Relaxed structures: amorphous SiO2/HfO2 with an oxide layer of 50% B and 50% Ge

Each slab has the added oxide between SiO2 below and HfO2 above. Learned potentials melted, quenched and relaxed it. DFT then relaxed only its middle, for up to 12 steps.

A slab (B4Ge4Hf24O110Si24), relaxed in r2SCAN:
166
Lattice="10.5 0 0 0 10.5 0 0 0 29" pbc="T T F"
O 2.17 0.05 5.319
O 4.675 0.869 5.344
O 9.89 1.242 5.278
O 7.197 1.579 5.521
O 4.207 8.718 5.68
O 5.341 3.475 5.799
Si 3.661 10.243 5.948
Si 0.76 0.581 5.971
Si 5.706 1.906 6.064
O 4.379 6.017 6.058
O 2.787 3.875 6.16
Si 8.631 1.666 6.271
Si 4.265 4.461 6.513
Si 4.683 7.5 6.67
O 0.191 9.733 6.678
O 0.354 4.46 6.829
O 1.183 1.843 6.896
O 8.65 3.185 6.86
O 6.298 7.531 6.932
Si 1.56 3.396 7.108
O 8.454 5.859 7.235
O 8.646 0.603 7.513
Si 9.352 4.511 7.464
O 3.704 10.429 7.574
O 5.608 1.663 7.681
Si 7.62 7.162 7.819
O 8.622 8.437 7.816
Si 9.533 9.768 7.82
O 3.813 7.754 8.026
O 4.452 4.374 8.137
Si 4.726 0.668 8.604
O 2.054 3.38 8.653
O 9.582 4.357 9.06
O 5.667 9.882 9.172
Si 3.304 4.285 9.266
O 6.909 7.343 9.316
O 10.238 9.616 9.262
Si 3.213 7.329 9.44
O 2.771 5.78 9.562
O 10.086 6.879 9.659
O 1.877 8.163 9.676
O 3.903 1.245 9.857
Si 0.31 8.293 10.018
Si 5.898 8.465 9.996
Si 9.775 5.423 10.329
O 4.46 7.748 10.369
O 4.17 3.803 10.533
O 1.908 10.472 11.123
Si 3.306 0.76 11.299
O 0.467 4.977 11.336
O 8.488 5.64 11.305
O 6.431 8.796 11.503
O 0.137 8.595 11.592
Si 4.951 4.05 11.908
O 6.034 5.243 11.893
O 4.4 10.357 12.032
O 2.908 2.017 12.21
Si 0.956 9.821 12.269
O 5.769 2.71 12.454
Si 7.494 5.51 12.565
Si 5.338 9.192 12.646
O 10.447 0.431 12.838
Si 0.905 5.221 12.894
O 2.004 6.411 12.918
O 3.827 4.31 13.029
O 4.422 7.916 13.069
Si 2.849 3.065 13.417
O 7.938 4.091 13.379
O 1.891 9.222 13.442
O 1.408 3.777 13.483
O 7.359 6.629 13.723
Ge 2.805 7.766 13.658
O 10.184 5.51 13.899
Ge 6.576 3.095 13.966
O 6.009 9.776 13.974
Si 9.669 0.676 14.236
O 8.297 10.305 14.223
O 9.512 2.251 14.522
O 3.316 2.362 14.798
B 7.046 10.156 14.755
O 6.984 1.806 15.03
O 5.71 4.138 15.038
Hf 9.391 4.177 15.114
B 7.356 6.535 15.147
O 2.945 7.736 15.391
O 0.064 10.46 15.383
O 8.081 5.51 15.716
O 6.667 7.44 15.894
O 3.314 4.961 15.991
O 6.767 10.222 16.148
Hf 4.338 3.306 16.164
B 0.593 0.42 16.523
O 0.461 4.147 16.549
O 0.975 1.776 16.557
Ge 3.337 6.569 16.572
Ge 7.426 1.52 16.802
B 0.678 2.906 17.173
O 8.624 2.903 17.237
O 5.94 2.382 17.383
Hf 5.952 8.657 17.369
O 4.118 9.512 17.527
O 0.752 10.102 17.566
O 8.472 0.437 17.804
O 2.065 6.629 17.815
O 4.617 6.88 17.757
O 9.618 6.493 18.089
O 3.768 3.29 18.153
Hf 0.631 5.308 18.349
O 0.702 3.109 18.564
O 7.348 8.076 18.838
O 6.057 10.184 18.934
O 7.367 4.577 19.244
Hf 8.925 2.966 19.329
Hf 5.754 3.223 19.289
Hf 3.998 10.123 19.355
O 2.208 0.96 19.523
Hf 8.28 6.422 19.46
Hf 3.372 6.762 19.542
Hf 0.794 9.958 19.474
Hf 7.938 10.207 19.537
O 2.246 8.618 19.618
O 7.29 1.899 19.718
Hf 2.637 2.95 19.702
O 2.055 5.018 19.784
O 9.852 1.2 20.023
O 4.55 1.685 20.047
O 9.816 4.829 19.993
O 9.702 8.742 19.998
O 4.681 4.877 20.052
O 4.67 8.282 20.084
O 3.335 3.166 21.657
O 8.586 3.159 21.654
O 3.328 6.675 21.661
O 8.579 6.67 21.654
O 3.326 10.173 21.659
O 8.576 10.17 21.652
O 0.613 3.167 21.846
O 5.862 3.168 21.846
O 0.606 6.669 21.853
O 5.854 6.67 21.855
O 0.604 10.17 21.852
O 5.854 10.169 21.854
Hf 4.741 1.42 22.141
Hf 9.991 1.419 22.138
Hf 4.746 4.917 22.142
Hf 9.997 4.915 22.137
Hf 4.739 8.421 22.147
Hf 9.991 8.42 22.139
Hf 2.079 3.167 23.24
Hf 7.33 3.164 23.237
Hf 2.077 6.67 23.243
Hf 7.329 6.667 23.239
Hf 2.075 10.171 23.243
Hf 7.327 10.168 23.239
O 3.37 1.42 23.615
O 8.62 1.414 23.612
O 3.373 4.918 23.611
O 8.624 4.914 23.605
O 3.368 8.425 23.619
O 8.62 8.419 23.609
O 0.927 1.423 23.668
O 6.179 1.421 23.667
O 0.933 4.917 23.666
O 6.185 4.916 23.667
O 0.927 8.42 23.666
O 6.18 8.419 23.669

A slab (B4Ge4Hf24O110Si24), relaxed in r2SCAN:
166
Lattice="10.5 0 0 0 10.5 0 0 0 29" pbc="T T F"
O 2.688 8.373 5.277
O 5.634 8.903 5.317
O 8.114 7.74 5.374
O 8.917 5.226 5.609
O 0.233 7.231 5.598
O 9.83 2.774 5.822
O 2.514 5.866 5.947
O 7.098 3.295 6.026
Si 9.237 6.753 6.037
Si 4.132 8.754 5.979
O 1.936 1.716 6.097
Si 1.753 7.309 6.124
Si 7.04 8.724 6.121
O 4.581 2.198 6.287
Si 8.638 3.799 6.322
O 4.945 4.82 6.268
O 7.721 10.191 6.34
Si 0.407 1.832 6.649
O 3.812 10.216 6.587
O 10.269 0.332 6.693
Si 5.612 3.394 6.691
Si 3.354 1.25 6.798
Si 3.883 5.871 6.842
O 4.424 7.41 6.867
Si 8.854 0.055 7.453
O 6.888 8.104 7.643
O 9.16 6.843 7.66
O 1.863 7.658 7.744
O 8.757 3.938 7.949
O 0.353 2.418 8.187
O 8.46 1.379 8.303
O 5.71 3.415 8.295
O 3.043 1.366 8.367
O 3.432 5.638 8.397
Si 8.254 7.881 8.514
O 9.001 9.326 8.497
Si 9.342 2.672 8.781
Si 2.546 6.866 9.022
O 3.505 8.009 9.671
O 4.544 10.412 9.802
Si 3.53 1.19 9.877
Si 5.415 3.55 9.858
O 8.123 7.329 10.023
O 9.462 2.845 10.34
O 4.771 4.955 10.334
O 4.402 2.434 10.364
O 1.784 6.281 10.379
Si 4.399 8.998 10.563
O 6.785 3.381 10.706
O 2.228 1.18 10.841
O 5.774 8.237 10.923
O 8.128 9.837 11.273
Ge 7.445 8.219 11.359
B 4.948 5.613 11.507
Si 9.36 2.624 11.919
O 3.71 9.471 11.927
Si 2.262 6.406 11.964
O 6.197 5.52 12.11
O 3.905 6.29 12.071
B 7.76 0.231 12.225
Si 6.965 4.062 12.168
Si 1.7 1.405 12.365
O 8.379 1.415 12.36
O 0.339 2.303 12.459
O 8.579 3.961 12.49
O 1.795 7.854 12.531
O 7.939 7.557 12.891
O 1.428 10.412 12.941
Si 2.526 9.224 12.969
O 1.646 5.387 13.088
O 6.698 10.372 13.07
O 2.822 2.148 13.245
O 6.199 3.229 13.34
Si 7.682 7.093 14.42
O 3.322 9.183 14.377
B 2.863 2.648 14.532
O 7.192 5.591 14.618
O 3.204 3.983 14.653
Si 2.178 5.237 14.655
Ge 6.965 9.988 14.731
O 8.655 10.356 15.03
Hf 6.663 3.752 15.13
O 3.092 6.523 15.05
O 6.641 8.246 15.07
O 9.037 7.298 15.3
O 2.57 1.912 15.617
O 7.923 2.318 15.688
Ge 2.965 8.125 15.693
O 1.077 5.067 15.834
Si 8.98 1.104 16.024
O 10.491 1.517 15.977
O 6.065 0.051 16.095
O 1.44 8.727 16.312
O 5.431 2.985 16.414
B 9.097 7.409 16.644
O 4.187 8.241 16.958
O 6.649 6.35 17.13
Hf 1.476 1.87 17.254
O 9.895 6.604 17.427
Hf 6.132 8.497 17.408
O 8.373 0.735 17.542
Hf 6.409 1.64 17.5
O 8.357 8.279 17.454
O 2.48 3.666 17.831
Hf 1.074 5.249 17.849
O 2.851 0.284 17.859
O 0.005 3.271 18.11
O 7.428 3.685 18.079
O 2.137 6.983 18.163
Hf 1.577 9.154 18.217
O 0.407 0.391 18.436
Ge 6.597 5.244 18.413
O 5.806 10.309 18.497
O 5.12 2.138 19.041
O 4.986 5.132 19.043
O 5.587 7.729 19.132
Hf 9.185 7.233 19.34
Hf 9.165 -0.001 19.359
Hf 4.087 0.325 19.412
Hf 3.682 3.563 19.401
Hf 9.093 3.705 19.369
Hf 3.799 6.992 19.378
O 0.025 8.671 19.442
O 10.291 5.424 19.526
O 7.765 5.528 19.777
O 2.985 8.937 19.795
O 8.331 1.831 19.905
O 8.02 8.907 19.927
O 2.71 1.853 19.954
O 2.667 5.294 19.954
O 3.919 0.12 21.538
O 9.168 0.122 21.537
O 3.914 3.63 21.535
O 9.165 3.622 21.538
O 3.92 7.122 21.536
O 9.169 7.125 21.535
O 1.393 0.124 21.733
O 6.643 0.123 21.729
O 1.389 3.623 21.733
O 6.639 3.624 21.732
O 1.395 7.126 21.727
O 6.644 7.125 21.735
Hf 2.505 1.874 22.022
Hf 7.757 1.874 22.021
Hf 2.508 5.375 22.02
Hf 7.756 5.374 22.021
Hf 2.512 8.875 22.021
Hf 7.761 8.874 22.022
Hf 5.176 0.122 23.119
Hf 10.424 0.121 23.121
Hf 5.169 3.624 23.119
Hf 10.419 3.622 23.121
Hf 5.173 7.124 23.121
Hf 10.426 7.124 23.117
O 1.069 1.873 23.548
O 3.879 1.879 23.49
O 6.319 1.872 23.544
O 9.128 1.875 23.494
O 1.07 5.374 23.543
O 3.877 5.377 23.496
O 6.318 5.373 23.546
O 9.129 5.377 23.492
O 1.076 8.872 23.544
O 3.885 8.873 23.495
O 6.326 8.875 23.547
O 9.135 8.875 23.495

A slab (B4Ge4Hf24O110Si24), relaxed in r2SCAN:
166
Lattice="10.5 0 0 0 10.5 0 0 0 29" pbc="T T F"
O 8.064 9.692 5.178
O 6.904 7.275 5.42
O 8.141 2.042 5.62
O 1.685 6.778 5.689
O 9.667 7.594 5.694
O 1.143 9.414 5.683
O 4.306 6.373 5.816
Si 8.178 8.204 5.883
O 1.596 1.596 5.997
O 2.412 4.269 6.057
Si 8.206 0.493 6.173
Si 0.683 7.931 6.217
Si 2.838 5.842 6.343
O 10.346 3.455 6.372
Si 5.647 7.048 6.472
Si 0.858 0.258 6.565
Si 1.409 3.101 6.63
O 9.749 0.4 6.687
Si 8.802 3.103 6.696
O 8.108 4.556 6.871
O 5.395 8.51 7.201
O 6.993 0.261 7.268
O 7.948 8.412 7.504
O 6.148 6.028 7.62
O 0.767 7.976 7.847
O 2.857 6.079 7.937
Si 6.639 9.309 7.936
O 8.52 2.298 8.093
O 1.36 10.481 8.088
O 1.627 2.932 8.217
Si 7.375 5.182 8.188
Si 0.899 9.18 8.938
O 6.852 3.969 9.122
O 8.289 6.105 9.178
Si 2.511 6.594 9.45
Si 7.753 2.654 9.506
O 6.206 9.564 9.459
Si 2.058 3.697 9.61
O 1.984 8.148 9.766
O 3.698 3.603 9.887
O 1.589 5.257 9.883
O 10.238 9.598 9.915
O 4.234 0.876 10.112
O 6.814 1.495 10.162
O 3.914 6.581 10.239
Si 5.739 0.305 10.408
O 8.85 3.032 10.646
O 1.688 2.523 10.733
Si 8.002 6.516 10.733
Ge 3.427 2.193 10.948
O 6.413 6.686 10.95
O 8.843 7.824 11.15
Si 9.844 9.05 11.386
Si 4.899 6.659 11.493
O 8.507 5.393 11.741
O 5.57 10.146 11.89
O 8.995 10.33 11.936
Si 8.865 3.868 12.04
O 0.707 8.677 12.239
B 4.516 9.345 12.312
O 4.634 8.001 12.355
O 4.546 5.452 12.516
O 3.705 2.221 12.645
O 3.34 9.915 12.726
O 10.296 3.867 12.766
O 7.699 3.322 13.028
Ge 1.737 9.573 13.346
B 8.857 10.419 13.273
O 2.07 5.007 13.48
O 1.049 0.639 13.577
Si 3.641 5.209 13.841
O 8.284 0.94 13.928
Si 0.651 4.413 14.027
O 9.36 9.371 14.001
O 5.804 1.81 14.111
Si 7.356 2.233 14.149
Si 4.281 2.324 14.148
O 4.2 3.883 14.578
O 3.739 6.466 14.851
O 0.919 3.117 14.97
O 10.375 5.481 14.956
O 1.883 9.174 15.115
O 3.407 1.476 15.27
Hf 1.337 1.334 15.405
O 7.722 2.746 15.638
B 4.591 7.196 15.64
O 5.93 6.998 15.689
Ge 9.18 9.475 15.719
O 7.437 9.549 15.978
O 9.236 7.808 16.223
O 10.333 0.126 16.402
O 4.003 8.19 16.41
Si 2.413 8.51 16.548
O 5.792 0.612 16.803
Hf 10.46 6.095 16.832
O 1.536 7.236 16.972
Ge 6.922 2.126 17.073
O 5.297 3.003 17.092
Hf 7.267 7.45 17.065
B 6.894 10.229 17.159
O 1.819 1.649 17.446
Hf 3.949 1.458 17.599
O 7.863 0.68 17.744
O 0.819 4.538 17.672
O 2.23 9.578 17.801
O 8.871 6.395 18.117
O 6.688 9.112 18.108
O 6.441 6.016 18.245
O 7.394 3.251 18.358
O 3.765 5.546 18.535
Hf 0.487 0.244 18.57
Hf 5.289 4.364 18.652
O 3.553 2.975 18.872
Hf 1.509 3.308 18.968
O 4.356 0.321 19.1
O 10.233 2.084 19.128
O 9.569 9.577 19.208
Hf 7.748 9.724 19.823
Hf 8.487 2.727 19.948
Hf 7.873 5.959 19.859
Hf 2.8 6.446 19.988
Hf 3.154 9.527 19.963
O 4.18 7.878 20.067
O 1.612 0.549 20.163
O 9.195 4.507 20.164
O 1.595 8.011 20.26
O 7.204 1.049 20.402
O 6.471 4.496 20.367
O 1.683 4.652 20.379
O 7.24 7.869 20.388
O 2.849 2.706 22.02
O 8.105 2.703 22.029
O 2.853 6.202 22.02
O 8.104 6.196 22.025
O 2.849 9.699 22.02
O 8.098 9.705 22.027
O 0.325 2.706 22.225
O 5.574 2.702 22.214
O 0.326 6.205 22.217
O 5.577 6.202 22.222
O 0.319 9.702 22.212
O 5.573 9.705 22.222
Hf 1.435 0.952 22.5
Hf 6.689 0.954 22.512
Hf 1.44 4.456 22.506
Hf 6.691 4.451 22.508
Hf 1.439 7.956 22.502
Hf 6.687 7.953 22.508
Hf 4.101 2.701 23.604
Hf 9.353 2.703 23.615
Hf 4.101 6.201 23.608
Hf 9.354 6.202 23.61
Hf 4.098 9.702 23.607
Hf 9.352 9.701 23.609
O 10.497 0.948 24.028
O 2.802 0.952 23.973
O 5.244 0.957 24.032
O 8.055 0.956 23.988
O 5.246 4.448 24.027
O -0.001 4.457 24.033
O 2.804 4.457 23.983
O 8.056 4.452 23.986
O 0 7.955 24.03
O 2.806 7.954 23.977
O 5.247 7.951 24.033
O 8.058 7.952 23.979

A slab (B4Ge4Hf24O110Si24), relaxed in r2SCAN:
166
Lattice="10.5 0 0 0 10.5 0 0 0 29" pbc="T T F"
O 3.106 8.949 5.268
O 0.48 10.253 5.297
O 5.95 8.423 5.419
O 4.925 0.256 5.749
Si 4.584 9.181 5.946
O 8.492 9.428 5.856
O 8.967 1.576 5.997
Si 1.683 9.349 5.991
O 7.892 6.78 6.094
Si 9.61 0.079 6.175
Si 7.364 8.308 6.263
O 0.907 7.991 6.385
O 6.48 2.259 6.512
O 8.209 4.13 6.688
O 10.202 5.732 6.807
Si 8.014 2.541 6.92
Si 5.309 1.259 6.953
Si 8.597 5.654 7.038
O 3.987 2.076 7.321
O 2.145 10.183 7.303
Si 0.682 6.831 7.463
O 4.511 8.769 7.54
O 10.131 0.107 7.733
O 2.105 6.207 7.835
O 7.072 8.589 7.847
O 5.833 0.377 8.216
Si 1.116 0.447 8.296
O 1.533 2.036 8.281
O 8.243 2.182 8.491
Si 3.064 2.583 8.519
Si 5.747 9.278 8.485
O 3.358 4.165 8.587
O 8.265 6.064 8.588
O 0.012 7.313 8.867
Si 2.675 5.5 9.154
Si 9.128 6.947 9.661
O 1.659 10.268 9.662
Si 9.015 2.369 9.904
O 9.969 3.647 9.889
O 5.457 8.723 9.947
O 3.273 2.064 10.046
O 1.44 5.143 10.125
O 3.626 6.271 10.204
O 8.329 8.212 10.287
O 9.946 1.097 10.366
O 7.301 0.231 10.636
O 5.479 2.143 10.703
Si 0.08 4.765 10.865
O 9.562 6.021 10.921
B 4.174 2.273 11.036
O 7.958 2.665 11.097
O 2.073 8.181 11.088
Si 2.276 9.782 11.057
Si 7.867 9.359 11.333
Si 6.802 1.595 11.393
Si 5.078 8.883 11.514
O 3.869 10.034 11.468
Si 3.044 6.984 11.561
Si 10.259 0.481 11.852
O 1.268 10.473 12.115
O 4.386 7.608 12.222
O 6.546 8.968 12.224
O 9.188 9.791 12.168
O 3.751 2.628 12.275
O 0.428 4.314 12.389
O 2.221 6.16 12.659
O 10.055 1.679 12.905
O 6.549 1.358 12.956
Si 1.44 4.998 13.459
Si 3.973 3.256 13.743
O 5.35 4.16 13.79
O 2.586 4.048 14.061
B 6.526 1.177 14.299
Si 10.29 1.736 14.482
O 7.945 5.206 14.687
O 0.546 5.498 14.772
O 6.191 10.461 14.797
O 4.073 2.176 14.932
O 9.579 3.111 15.025
O 1.201 1.339 15.122
O 6.918 2.257 15.118
Ge 6.559 4.122 15.098
O 9.321 0.643 15.277
O 3.154 6.895 15.316
O 5.521 6.772 15.423
O 0.989 8.68 15.501
B 4.324 7.455 15.576
Ge 9.442 4.834 15.776
Hf 1.391 6.936 16.232
O 4.454 8.714 16.216
O 7.168 8.297 16.306
B 6.409 7.116 16.388
Hf 0.576 10.347 16.426
O 5.348 4.055 16.526
Ge 6.052 9.897 16.473
Hf 8.507 2.038 16.66
O 7.801 4.011 16.728
O 9.707 6.432 16.692
Hf 4.092 2.482 16.873
O 4.71 0.572 17.152
O 7.232 0.546 17.27
O 10.204 3.923 17.254
O 10.056 1.253 17.642
O 2.037 5.366 17.601
O 6.546 6.408 17.565
Hf 8.64 7.821 17.747
O 9.881 9.191 17.663
O 2.158 0.12 17.76
O 2.233 7.841 17.929
O 2.477 2.849 18.046
Hf 3.687 9.289 18.148
O 5.817 9.273 18.325
Ge 1.016 4.064 18.416
Hf 6.59 4.115 18.382
O 5.263 2.606 18.666
O 7.887 2.521 18.78
Hf 6.078 0.772 19.122
Hf 2.697 6.373 19.356
Hf 2.122 1.308 19.451
Hf 9.434 1.316 19.524
O 7.843 7.868 19.51
O 0.559 2.701 19.606
Hf 6.066 7.091 19.594
O 4.132 7.91 19.598
O 4.371 5.355 19.693
O 4.037 0.226 19.75
O 0.991 5.24 19.823
O 7.236 5.257 19.811
O 0.623 0.121 19.939
O 7.791 0.139 19.94
O 2.445 1.254 21.532
O 5.946 1.254 21.536
O 9.446 1.255 21.535
O 2.447 6.506 21.541
O 5.946 6.502 21.538
O 9.45 6.506 21.538
O 2.45 3.979 21.731
O 5.949 3.975 21.732
O 9.45 3.979 21.735
O 2.449 9.227 21.734
O 5.95 9.225 21.73
O 9.448 9.227 21.732
Hf 0.699 5.094 22.023
Hf 4.2 5.092 22.021
Hf 7.699 5.091 22.02
Hf 0.698 10.342 22.017
Hf 4.2 10.34 22.016
Hf 7.7 10.342 22.019
Hf 2.449 2.504 23.118
Hf 5.948 2.503 23.122
Hf 9.449 2.503 23.121
Hf 2.448 7.756 23.126
Hf 5.948 7.754 23.122
Hf 9.448 7.755 23.123
O 0.698 1.209 23.488
O 4.198 1.208 23.486
O 7.699 1.208 23.493
O 0.701 3.649 23.545
O 4.199 3.65 23.546
O 7.697 3.649 23.547
O 0.698 6.46 23.497
O 4.2 6.459 23.494
O 7.699 6.459 23.492
O 0.698 8.902 23.545
O 4.2 8.901 23.546
O 7.697 8.9 23.547

A slab (B4Ge4Hf24O110Si24), relaxed in r2SCAN:
166
Lattice="10.5 0 0 0 10.5 0 0 0 29" pbc="T T F"
O 5.563 3.87 5.206
O 8.309 4.967 5.22
O 2.836 3.386 5.44
O 0.028 6.51 5.479
O 0.514 9.245 5.595
O 0.252 3.848 5.703
O 1.137 1.319 5.897
Si 7.028 4.199 5.907
Si 9.777 5.136 5.941
O 6.629 0.207 6.1
O 9.182 0.542 6.119
O 7.637 2.713 6.116
Si 4.324 3.213 6.082
O 4.456 1.588 6.21
Si 1.472 2.885 6.176
Si 0.607 7.782 6.309
O 4.326 9.26 6.259
Si 0.201 0.11 6.43
Si 7.81 1.194 6.615
O 2.194 7.564 6.628
Si 5.103 0.162 6.652
O 6.644 5.121 7.202
Si 3.623 8.075 7.198
O 4.559 6.758 7.412
O 4.365 4.037 7.504
O 9.522 5.233 7.529
O 10.154 7.907 7.633
O 1.792 2.909 7.768
Si 5.218 5.362 7.971
O 0.399 10.289 8.052
O 7.838 1.337 8.217
O 5.194 0.178 8.259
O 3.38 8.829 8.624
Si 10.381 8.952 8.865
Si 9.414 5.004 9.088
O 10.174 2.049 9.178
Si 0.983 3.015 9.177
O 8.28 3.835 9.156
Si 8.572 2.247 9.303
Si 4.54 9.69 9.396
O 0.406 4.498 9.502
O 5.382 5.188 9.547
O 1.018 8.309 9.841
O 5.639 8.592 9.929
O 9.219 9.457 9.89
O 9.008 6.286 9.986
O 1.947 2.638 10.398
O 3.924 0.015 10.647
O 7.979 1.921 10.767
Si 5.594 5.076 11.13
O 6.572 6.402 11.39
Si 1.07 7.906 11.395
Si 6.123 8.051 11.38
Si 9.022 9.271 11.505
O 1.752 6.474 11.614
O 7.54 8.735 11.73
O 6.361 3.789 11.76
O 8.899 4.298 11.759
O 4.162 5.269 11.794
Ge 8.659 6.074 11.76
Si 7.841 3.069 11.916
O 10.01 7.995 11.929
Si 1.923 2.646 12.017
Si 4.13 0.538 12.184
O 1.812 9.012 12.271
O 3.329 1.93 12.379
Si 2.74 5.541 12.504
O 5.031 8.179 12.498
O 9.417 10.492 12.452
O 0.571 1.956 12.581
O 5.629 0.38 12.684
O 1.993 4.125 12.669
O 8.377 2.291 13.23
Si 9.725 1.359 13.296
O 3.39 10.168 13.429
B 2.254 9.425 13.479
O 2.996 6.215 13.925
Hf 5.458 9.395 14.158
O 7.222 8.583 14.553
O 1.597 9.203 14.648
O 10.02 1.115 14.844
B 3.565 6.727 15.064
O 4.212 7.926 15.148
O 8.577 6.141 15.296
O 5.156 0.309 15.46
O 0.566 4.55 15.636
Ge 7.634 7.519 15.85
B 1.733 9.533 15.974
O 3.395 6.05 16.248
O 1.82 1.941 16.407
Ge 9.959 5.695 16.374
Ge 0.194 1.203 16.452
O 4.177 3.108 16.527
Hf 2.329 4.153 16.482
O 0.39 7.129 16.724
O 2.889 9.6 16.698
O 0.587 9.922 16.659
Hf 4.041 0.988 16.876
O 6.19 7.419 16.88
O 8.532 8.28 17.173
Hf 4.061 7.91 17.489
B 5.167 3.222 17.56
O 9.553 1.464 17.686
O 9.203 5.062 17.815
O 5.638 1.964 17.881
O 5.459 4.391 18.136
O 5.182 9.802 18.057
O 1.931 4.538 18.232
Hf 10.41 8.403 18.24
O 2.512 7.373 18.615
Hf 7.002 8.419 18.65
O 3.447 1.439 18.828
O 5.113 7.341 19.106
O 8.845 9.501 19.159
Hf 9.108 0.925 19.64
O 7.522 6.813 19.61
O 10.481 6.951 19.576
O 0.821 9.712 19.563
Hf 5.384 0.605 19.702
Hf 9.041 5.419 19.754
Hf 5.631 5.517 19.782
Hf 1.894 5.787 19.776
Hf 2.01 0.694 19.948
O 7.262 1.523 19.896
O 0.338 1.788 20.122
O 7.302 4.417 20.338
O 3.732 4.926 20.314
O 6.689 9.606 20.281
O 0.287 4.558 20.371
O 3.727 10.029 20.415
O 1.986 0.505 21.948
O 5.491 0.503 21.947
O 8.99 0.507 21.948
O 1.995 5.756 21.961
O 5.494 5.755 21.961
O 8.997 5.76 21.968
O 5.493 3.228 22.15
O 1.995 8.476 22.145
O 5.493 8.474 22.146
O 1.99 3.229 22.153
O 8.993 3.232 22.156
O 8.994 8.478 22.154
Hf 0.243 4.346 22.449
Hf 3.743 4.344 22.442
Hf 7.243 4.346 22.447
Hf 0.245 9.594 22.43
Hf 3.744 9.592 22.428
Hf 7.242 9.591 22.432
Hf 1.99 1.754 23.536
Hf 5.491 1.754 23.535
Hf 8.99 1.754 23.537
Hf 1.996 7.009 23.543
Hf 5.494 7.008 23.544
Hf 8.996 7.011 23.55
O 0.238 0.459 23.905
O 3.741 0.461 23.899
O 7.24 0.459 23.904
O 0.251 5.713 23.925
O 3.746 5.712 23.916
O 7.244 5.712 23.922
O 0.241 2.9 23.971
O 3.741 2.901 23.965
O 7.24 2.901 23.969
O 0.248 8.157 23.963
O 3.744 8.157 23.964
O 7.242 8.155 23.965
